Relaxed crystal structures

MgGe2Bi2 (I4/mmm), relaxed in r2SCAN+rVV10:
{"group": "I4/mmm", "cell": {"a": 5.808, "c": 7.754}, "sites": [["Mg", "2a", 0, 0, 0], ["Ge", "4e", 0, 0, 0.3402], ["Bi", "4d", 0, 0.5, 0.25]]}

MgGe2Bi2 (R-3m), relaxed in r2SCAN+rVV10:
{"group": "R-3m", "cell": {"a": 4.163, "c": 25.642}, "sites": [["Mg", "3a", 0, 0, 0], ["Bi", "6c", 0, 0, 0.4088], ["Ge", "6c", 0, 0, 0.1969]]}

MgGe2Bi2 (R-3m), relaxed in r2SCAN+rVV10:
{"group": "R-3m", "cell": {"a": 4.111, "c": 26.972}, "sites": [["Mg", "3a", 0, 0, 0], ["Ge", "6c", 0, 0, 0.3937], ["Bi", "6c", 0, 0, 0.2181]]}

MgGe2Bi2 (I41/amd), relaxed in r2SCAN+rVV10:
{"group": "I4_1/amd", "origin": 1, "cell": {"a": 4.388, "c": 32.814}, "sites": [["Mg", "4a", 0, 0, 0], ["Bi", "8e", 0, 0, 0.1949], ["Ge", "8e", 0, 0, 0.3947]]}

MgGe2Bi2 (P3), relaxed in r2SCAN+rVV10:
{"group": "P3", "cell": {"a": 7.948, "c": 40.995}, "sites": [["Ge", "1a", 0, 0, 0], ["Ge", "3d", 0.495, 0.0034, 0.0031], ["Ge", "1b", "1/3", "2/3", 0.0219], ["Ge", "3d", 0.8419, 0.674, 0.0232], ["Ge", "1b", "1/3", "2/3", 0.0823], ["Ge", "3d", 0.8378, 0.6648, 0.083], ["Ge", "1c", "2/3", "1/3", 0.1035], ["Ge", "3d", 0.1628, 0.3334, 0.1028], ["Ge", "1c", "2/3", "1/3", 0.163], ["Ge", "3d", 0.1675, 0.3353, 0.1628], ["Ge", "1a", 0, 0, 0.1822], ["Ge", "3d", 0.4999, 0.0009, 0.1832], ["Ge", "1a", 0, 0, 0.2426], ["Ge", "3d", 0.4944, -0.0013, 0.243], ["Ge", "1b", "1/3", "2/3", 0.264], ["Ge", "3d", 0.8378, 0.6633, 0.2664], ["Mg", "1b", "1/3", "2/3", 0.3272], ["Mg", "1a", 0, 0, 0.3129], ["Mg", "1c", "2/3", "1/3", 0.3114], ["Bi", "3d", 0.3332, 0.0077, 0.3545], ["Mg", "3d", 0.6612, -0.0053, 0.383], ["Mg", "3d", 0.3329, -0.0004, 0.4291], ["Bi", "3d", 0.6671, 0.0008, 0.4558], ["Mg", "1a", 0, 0, 0.497], ["Mg", "1b", "1/3", "2/3", 0.4967], ["Mg", "1c", "2/3", "1/3", 0.4969], ["Bi", "3d", 0.3336, -0.0007, 0.5369], ["Mg", "3d", 0.6676, 0.0007, 0.5635], ["Bi", "1a", 0, 0, 0.6168], ["Bi", "1b", "1/3", "2/3", 0.6164], ["Bi", "1c", "2/3", "1/3", 0.6166], ["Bi", "3d", 0.3336, -0.0003, 0.6565], ["Bi", "3d", 0.6696, 0.0002, 0.7122], ["Bi", "1a", 0, 0, 0.7523], ["Bi", "1b", "1/3", "2/3", 0.7506], ["Bi", "1c", "2/3", "1/3", 0.7507], ["Bi", "3d", 0.3433, -0.0006, 0.8075], ["Bi", "3d", 0.6816, 0.0012, 0.8464], ["Bi", "1b", "1/3", "2/3", 0.8986], ["Bi", "1c", "2/3", "1/3", 0.8992], ["Bi", "3d", 0.3668, -0.0021, 0.9393], ["Mg", "1a", 0, 0, 0.9361]]}

MgGe2Bi2 (P3m1), relaxed in r2SCAN+rVV10:
{"group": "P3m1", "cell": {"a": 4.312, "c": 137.808}, "sites": [["Bi", "1a", 0, 0, 0], ["Ge", "1b", "1/3", "2/3", 0.0089], ["Ge", "1b", "1/3", "2/3", 0.0267], ["Ge", "1c", "2/3", "1/3", 0.0317], ["Ge", "1c", "2/3", "1/3", 0.0496], ["Ge", "1a", 0, 0, 0.0547], ["Ge", "1a", 0, 0, 0.0726], ["Ge", "1b", "1/3", "2/3", 0.0778], ["Ge", "1b", "1/3", "2/3", 0.0957], ["Ge", "1c", "2/3", "1/3", 0.1008], ["Ge", "1c", "2/3", "1/3", 0.1187], ["Ge", "1a", 0, 0, 0.1239], ["Ge", "1a", 0, 0, 0.1418], ["Ge", "1b", "1/3", "2/3", 0.147], ["Ge", "1b", "1/3", "2/3", 0.1649], ["Ge", "1c", "2/3", "1/3", 0.1701], ["Ge", "1c", "2/3", "1/3", 0.188], ["Ge", "1a", 0, 0, 0.1932], ["Ge", "1a", 0, 0, 0.2111], ["Ge", "1b", "1/3", "2/3", 0.2162], ["Ge", "1b", "1/3", "2/3", 0.2342], ["Ge", "1c", "2/3", "1/3", 0.2393], ["Ge", "1c", "2/3", "1/3", 0.2572], ["Ge", "1a", 0, 0, 0.2623], ["Ge", "1a", 0, 0, 0.2802], ["Ge", "1b", "1/3", "2/3", 0.2869], ["Mg", "1c", "2/3", "1/3", 0.2994], ["Bi", "1a", 0, 0, 0.3115], ["Mg", "1b", "1/3", "2/3", 0.3206], ["Mg", "1a", 0, 0, 0.3338], ["Ge", "1b", "1/3", "2/3", 0.3407], ["Mg", "1c", "2/3", "1/3", 0.3477], ["Mg", "1b", "1/3", "2/3", 0.361], ["Ge", "1c", "2/3", "1/3", 0.3678], ["Mg", "1a", 0, 0, 0.3748], ["Mg", "1c", "2/3", "1/3", 0.3881], ["Ge", "1a", 0, 0, 0.3949], ["Mg", "1b", "1/3", "2/3", 0.4018], ["Mg", "1a", 0, 0, 0.4151], ["Ge", "1b", "1/3", "2/3", 0.422], ["Mg", "1c", "2/3", "1/3", 0.4289], ["Mg", "1b", "1/3", "2/3", 0.4422], ["Ge", "1c", "2/3", "1/3", 0.449], ["Mg", "1a", 0, 0, 0.4561], ["Mg", "1c", "2/3", "1/3", 0.4693], ["Ge", "1a", 0, 0, 0.4762], ["Mg", "1b", "1/3", "2/3", 0.4833], ["Mg", "1a", 0, 0, 0.4966], ["Ge", "1b", "1/3", "2/3", 0.5035], ["Mg", "1c", "2/3", "1/3", 0.5106], ["Bi", "1a", 0, 0, 0.5277], ["Bi", "1b", "1/3", "2/3", 0.5405], ["Bi", "1c", "2/3", "1/3", 0.559], ["Bi", "1a", 0, 0, 0.5715], ["Bi", "1b", "1/3", "2/3", 0.5904], ["Bi", "1c", "2/3", "1/3", 0.6028], ["Bi", "1a", 0, 0, 0.6218], ["Bi", "1b", "1/3", "2/3", 0.6342], ["Bi", "1c", "2/3", "1/3", 0.6532], ["Bi", "1a", 0, 0, 0.6656], ["Bi", "1b", "1/3", "2/3", 0.6846], ["Bi", "1c", "2/3", "1/3", 0.697], ["Bi", "1a", 0, 0, 0.716], ["Bi", "1b", "1/3", "2/3", 0.7284], ["Bi", "1c", "2/3", "1/3", 0.7475], ["Bi", "1a", 0, 0, 0.7599], ["Bi", "1b", "1/3", "2/3", 0.7789], ["Bi", "1c", "2/3", "1/3", 0.7913], ["Bi", "1a", 0, 0, 0.8103], ["Bi", "1b", "1/3", "2/3", 0.8227], ["Bi", "1c", "2/3", "1/3", 0.8418], ["Bi", "1a", 0, 0, 0.8541], ["Bi", "1b", "1/3", "2/3", 0.8732], ["Bi", "1c", "2/3", "1/3", 0.8856], ["Bi", "1a", 0, 0, 0.9047], ["Bi", "1b", "1/3", "2/3", 0.9171], ["Bi", "1c", "2/3", "1/3", 0.9363], ["Bi", "1a", 0, 0, 0.9486], ["Bi", "1b", "1/3", "2/3", 0.968], ["Bi", "1c", "2/3", "1/3", 0.9803]]}

MgGe2Bi2 (Pm), relaxed in r2SCAN+rVV10:
{"group": "Pm", "cell": {"a": 7.915, "b": 4.305, "c": 65.254, "beta": 89.98}, "sites": [["Bi", "1b", 0.308, 0.5, 0], ["Bi", "1b", 0.7016, 0.5, -0.0001], ["Ge", "1a", 0.2653, 0, 0.0261], ["Ge", "1a", 0.747, 0, 0.0259], ["Ge", "1a", 0.0063, 0, 0.0466], ["Ge", "1a", 0.506, 0, 0.0491], ["Ge", "1b", 0.0066, 0.5, 0.0672], ["Ge", "1b", 0.5056, 0.5, 0.069], ["Ge", "1b", 0.252, 0.5, 0.0903], ["Ge", "1b", 0.7601, 0.5, 0.0899], ["Ge", "1a", 0.2526, 0, 0.1107], ["Ge", "1a", 0.7595, 0, 0.11], ["Ge", "1a", 0.0031, 0, 0.1328], ["Ge", "1a", 0.5088, 0, 0.1318], ["Ge", "1b", 0.0018, 0.5, 0.153], ["Ge", "1b", 0.5099, 0.5, 0.1521], ["Ge", "1b", 0.2585, 0.5, 0.1735], ["Ge", "1b", 0.7528, 0.5, 0.1755], ["Ge", "1a", 0.2585, 0, 0.1932], ["Ge", "1a", 0.753, 0, 0.1962], ["Ge", "1a", 0.0176, 0, 0.2162], ["Ge", "1a", 0.4928, 0, 0.2173], ["Ge", "1b", 0.0202, 0.5, 0.2359], ["Ge", "1b", 0.4845, 0.5, 0.2377], ["Ge", "1b", 0.2384, 0.5, 0.2641], ["Ge", "1b", 0.7579, 0.5, 0.2552], ["Ge", "1a", 0.0948, 0, 0.2855], ["Ge", "1a", 0.7858, 0, 0.2744], ["Mg", "1a", 0.4486, 0, 0.285], ["Mg", "1a", 0.7683, 0, 0.3151], ["Mg", "1b", 0.2346, 0.5, 0.313], ["Ge", "1a", 0.4231, 0, 0.327], ["Ge", "1b", 0.9238, 0.5, 0.3297], ["Mg", "1a", 0.0936, 0, 0.343], ["Mg", "1b", 0.593, 0.5, 0.3417], ["Mg", "1a", 0.4221, 0, 0.3703], ["Mg", "1b", 0.9239, 0.5, 0.371], ["Ge", "1a", 0.0929, 0, 0.3854], ["Ge", "1b", 0.5893, 0.5, 0.3848], ["Mg", "1a", 0.7592, 0, 0.399], ["Mg", "1b", 0.2603, 0.5, 0.3994], ["Mg", "1a", 0.0909, 0, 0.4272], ["Mg", "1b", 0.5858, 0.5, 0.4274], ["Ge", "1a", 0.7567, 0, 0.4416], ["Ge", "1b", 0.2575, 0.5, 0.4419], ["Mg", "1a", 0.4216, 0, 0.4567], ["Mg", "1b", 0.9291, 0.5, 0.4555], ["Mg", "1a", 0.7497, 0, 0.4831], ["Mg", "1b", 0.2516, 0.5, 0.4846], ["Bi", "1a", 0.4416, 0, 0.5037], ["Bi", "1b", 0.9126, 0.5, 0.5026], ["Mg", "1a", 0.1077, 0, 0.5199], ["Bi", "1a", 0.7257, 0, 0.5512], ["Bi", "1b", 0.2154, 0.5, 0.5535], ["Bi", "1a", 0.4062, 0, 0.578], ["Bi", "1b", 0.8862, 0.5, 0.5779], ["Bi", "1a", 0.0679, 0, 0.6153], ["Bi", "1b", 0.5637, 0.5, 0.6157], ["Bi", "1a", 0.7428, 0, 0.6407], ["Bi", "1b", 0.2367, 0.5, 0.6409], ["Bi", "1a", 0.4181, 0, 0.6786], ["Bi", "1b", 0.9172, 0.5, 0.6787], ["Bi", "1a", 0.0912, 0, 0.7039], ["Bi", "1b", 0.5897, 0.5, 0.7039], ["Bi", "1a", 0.7715, 0, 0.7419], ["Bi", "1b", 0.271, 0.5, 0.7419], ["Bi", "1a", 0.4434, 0, 0.7671], ["Bi", "1b", 0.9432, 0.5, 0.7672], ["Bi", "1a", 0.1257, 0, 0.8053], ["Bi", "1b", 0.6252, 0.5, 0.8052], ["Bi", "1a", 0.7968, 0, 0.8304], ["Bi", "1b", 0.2974, 0.5, 0.8305], ["Bi", "1a", 0.48, 0, 0.8688], ["Bi", "1b", 0.9792, 0.5, 0.8685], ["Bi", "1a", 0.1501, 0, 0.8938], ["Bi", "1b", 0.6522, 0.5, 0.894], ["Bi", "1a", 0.8325, 0, 0.9329], ["Bi", "1b", 0.3316, 0.5, 0.9318], ["Bi", "1a", 0.5007, 0, 0.9573], ["Bi", "1b", 1.0066, 0.5, 0.9581]]}

MgGe2Bi2 (P1), relaxed in r2SCAN+rVV10:
{"group": "P1", "cell": {"a": 7.901, "b": 4.291, "c": 65.829, "alpha": 89.15, "beta": 89.65, "gamma": 89.83}, "sites": [["Bi", "1a", 0.308, 0.5, 0], ["Bi", "1a", 0.702, 0.4988, -0.0003], ["Ge", "1a", 0.2655, -0.0058, 0.0259], ["Ge", "1a", 0.7467, -0.0071, 0.0255], ["Ge", "1a", 0.0045, -0.0111, 0.0462], ["Ge", "1a", 0.5059, -0.0116, 0.0488], ["Ge", "1a", 0.0035, 0.4842, 0.0666], ["Ge", "1a", 0.5046, 0.4839, 0.0686], ["Ge", "1a", 0.2483, 0.4787, 0.0894], ["Ge", "1a", 0.7577, 0.4795, 0.0895], ["Ge", "1a", 0.2478, -0.0259, 0.1095], ["Ge", "1a", 0.7563, -0.025, 0.1096], ["Ge", "1a", 0.001, -0.0301, 0.1321], ["Ge", "1a", 0.5009, -0.0308, 0.1307], ["Ge", "1a", -0.0001, 0.4655, 0.1522], ["Ge", "1a", 0.5002, 0.4645, 0.1507], ["Ge", "1a", 0.2541, 0.4627, 0.1733], ["Ge", "1a", 0.7438, 0.4574, 0.1734], ["Ge", "1a", 0.2542, -0.0412, 0.1933], ["Ge", "1a", 0.7418, -0.048, 0.1935], ["Ge", "1a", -0.0024, -0.0556, 0.214], ["Ge", "1a", 0.4961, -0.0447, 0.2166], ["Ge", "1a", -0.0032, 0.4387, 0.2333], ["Ge", "1a", 0.4949, 0.4516, 0.2372], ["Ge", "1a", 0.2285, 0.43, 0.2579], ["Ge", "1a", 0.7602, 0.4479, 0.2574], ["Ge", "1a", 0.1604, -0.0849, 0.2784], ["Ge", "1a", 0.8185, -0.0553, 0.2776], ["Mg", "1a", 0.4842, 0.1198, 0.2895], ["Mg", "1a", 0.8106, 0.1465, 0.3169], ["Mg", "1a", 0.2603, 0.6805, 0.3167], ["Ge", "1a", 0.4525, 0.176, 0.3301], ["Ge", "1a", 0.9522, 0.6456, 0.3336], ["Mg", "1a", 0.1208, 0.1515, 0.3467], ["Mg", "1a", 0.6242, 0.6618, 0.3447], ["Mg", "1a", 0.4509, 0.157, 0.3733], ["Mg", "1a", 0.9495, 0.6457, 0.3742], ["Ge", "1a", 0.1202, 0.1438, 0.3886], ["Ge", "1a", 0.6156, 0.6519, 0.3879], ["Mg", "1a", 0.7851, 0.1456, 0.402], ["Mg", "1a", 0.2874, 0.6429, 0.4024], ["Mg", "1a", 0.1161, 0.1371, 0.43], ["Mg", "1a", 0.6104, 0.6401, 0.4301], ["Ge", "1a", 0.7811, 0.1365, 0.4443], ["Ge", "1a", 0.2818, 0.6336, 0.4447], ["Mg", "1a", 0.4457, 0.1304, 0.4592], ["Mg", "1a", 0.9529, 0.6326, 0.4581], ["Mg", "1a", 0.7726, 0.1285, 0.4854], ["Mg", "1a", 0.2732, 0.6239, 0.487], ["Bi", "1a", 0.4639, 0.118, 0.506], ["Bi", "1a", 0.9337, 0.6228, 0.505], ["Mg", "1a", 0.1289, 0.118, 0.5221], ["Bi", "1a", 0.7444, 0.1104, 0.5531], ["Bi", "1a", 0.2346, 0.6097, 0.5555], ["Bi", "1a", 0.4244, 0.1037, 0.5798], ["Bi", "1a", 0.904, 0.6037, 0.5797], ["Bi", "1a", 0.0844, 0.0942, 0.617], ["Bi", "1a", 0.5805, 0.5939, 0.6174], ["Bi", "1a", 0.7586, 0.0877, 0.6422], ["Bi", "1a", 0.2523, 0.5878, 0.6424], ["Bi", "1a", 0.4321, 0.0783, 0.68], ["Bi", "1a", 0.9312, 0.5783, 0.6801], ["Bi", "1a", 0.1043, 0.0719, 0.7051], ["Bi", "1a", 0.6028, 0.572, 0.7051], ["Bi", "1a", 0.7828, 0.0624, 0.743], ["Bi", "1a", 0.2823, 0.5625, 0.743], ["Bi", "1a", 0.4538, 0.056, 0.7681], ["Bi", "1a", 0.9537, 0.556, 0.7681], ["Bi", "1a", 0.1342, 0.0466, 0.8061], ["Bi", "1a", 0.6337, 0.5466, 0.806], ["Bi", "1a", 0.8044, 0.0403, 0.8311], ["Bi", "1a", 0.3051, 0.5402, 0.8312], ["Bi", "1a", 0.4857, 0.0307, 0.8693], ["Bi", "1a", 0.9849, 0.531, 0.869], ["Bi", "1a", 0.1548, 0.0246, 0.8941], ["Bi", "1a", 0.657, 0.5243, 0.8944], ["Bi", "1a", 0.8353, 0.0143, 0.9331], ["Bi", "1a", 0.3346, 0.5151, 0.9321], ["Bi", "1a", 0.5026, 0.0087, 0.9574], ["Bi", "1a", 0.0087, 0.5079, 0.9581]]}

MgGe2Bi2 (C2/m), relaxed in r2SCAN+rVV10:
{"group": "C2/m", "cell": {"a": 77.786, "b": 4.16, "c": 6.929, "beta": 93.72}, "sites": [["Mg", "4i", 0.1707, 0, 0.0962], ["Mg", "4i", 0.2725, 0, -0.0071], ["Mg", "4i", 0.27, 0, 0.5258], ["Mg", "4i", 0.314, 0, 0.582], ["Ge", "4i", 0.0158, 0, 0.5123], ["Ge", "4i", 0.0266, 0, 0.8563], ["Ge", "4i", 0.0589, 0, 0.8795], ["Ge", "4i", 0.0674, 0, 0.2312], ["Ge", "4i", 0.4315, 0, 0.2842], ["Ge", "4i", 0.4435, 0, 0.6215], ["Ge", "4i", 0.4747, 0, 0.6443], ["Ge", "4i", 0.4841, 0, 0.9892], ["Bi", "4i", 0.1023, 0, 0.335], ["Bi", "4i", 0.1323, 0, 0.9666], ["Bi", "4i", 0.1608, 0, 0.6549], ["Bi", "4i", 0.2073, 0, 0.2475], ["Bi", "4i", 0.2394, 0, 0.754], ["Bi", "4i", 0.3128, 0, 0.157], ["Bi", "4i", 0.3537, 0, 0.7274], ["Bi", "4i", 0.3966, 0, 0.3452]]}
